Relaxed crystal structures

NaHg2 (P6/mmm), relaxed in PBE:
{"group": "P6/mmm", "cell": {"a": 5.19, "c": 3.323}, "sites": [["Na", "1a", 0, 0, 0], ["Hg", "2d", "1/3", "2/3", 0.5]]}

Na3Hg (P63/mmc), relaxed in PBE:
{"group": "P6_3/mmc", "cell": {"a": 5.436, "c": 9.803}, "sites": [["Hg", "2c", "1/3", "2/3", 0.25], ["Na", "2b", 0, 0, 0.25], ["Na", "4f", "1/3", "2/3", 0.5764]]}

Na5Hg3 (I4/mcm), relaxed in PBE:
{"group": "I4/mcm", "cell": {"a": 8.15, "c": 14.193}, "sites": [["Na", "4c", 0, 0, 0], ["Na", "16l", 0.1651, 0.6651, 0.1509], ["Hg", "4a", 0, 0, 0.25], ["Hg", "8h", 0.3684, 0.8684, 0]]}

Na5Hg3 (I4/mcm), relaxed in PBE:
{"group": "I4/mcm", "cell": {"a": 12.385, "c": 5.978}, "sites": [["Na", "4b", 0, 0.5, 0.25], ["Na", "16k", 0.0812, 0.2212, 0], ["Hg", "4a", 0, 0, 0.25], ["Hg", "8h", 0.1642, 0.6642, 0]]}

Na3Hg (Fm-3m), relaxed in PBE:
{"group": "Fm-3m", "cell": {"a": 7.748}, "sites": [["Na", "4a", 0, 0, 0], ["Na", "8c", 0.25, 0.25, 0.25], ["Hg", "4b", 0.5, 0.5, 0.5]]}

Na5Hg3 (P63/mcm), relaxed in PBE:
{"group": "P6_3/mcm", "cell": {"a": 9.221, "c": 6.328}, "sites": [["Na", "4d", "1/3", "2/3", 0], ["Na", "6g", 0.2488, 0, 0.25], ["Hg", "6g", 0.5997, 0, 0.25]]}

Na5Hg3 (C2/m), relaxed in PBE:
{"group": "C2/m", "cell": {"a": 9.241, "b": 16.051, "c": 6.287, "beta": 90.75}, "sites": [["Hg", "4i", 0.6023, 0, 0.1976], ["Hg", "8j", 0.6996, 0.2995, 0.2857], ["Na", "4i", 0.2461, 0, 0.2798], ["Na", "8j", 0.8742, 0.1245, 0.2301], ["Na", "4g", 0, 0.3215, 0], ["Na", "4h", 0, 0.349, 0.5]]}

NaHg (Cmcm), relaxed in PBE:
{"group": "Cmcm", "cell": {"a": 7.169, "b": 11.025, "c": 5.389}, "sites": [["Hg", "8g", 0.2165, 0.093, 0.25], ["Na", "4c", 0, 0.3709, 0.25], ["Na", "4c", 0, 0.8282, 0.25]]}

Na5Hg3 (Pbam), relaxed in PBE:
{"group": "Pbam", "cell": {"a": 6.656, "b": 13.111, "c": 5.147}, "sites": [["Hg", "2a", 0, 0, 0], ["Hg", "4h", 0.3378, 0.1355, 0.5], ["Na", "2c", 0, 0.5, 0], ["Na", "4g", 0.1041, 0.2352, 0], ["Na", "4h", 0.3272, 0.3909, 0.5]]}

Na5Hg3 (Cmmm), relaxed in PBE:
{"group": "Cmmm", "cell": {"a": 7.929, "b": 10.655, "c": 5.281}, "sites": [["Na", "2a", 0, 0, 0], ["Na", "4e", 0.25, 0.25, 0], ["Na", "4h", 0.2793, 0, 0.5], ["Hg", "2b", 0.5, 0, 0], ["Hg", "4j", 0, 0.2286, 0.5]]}
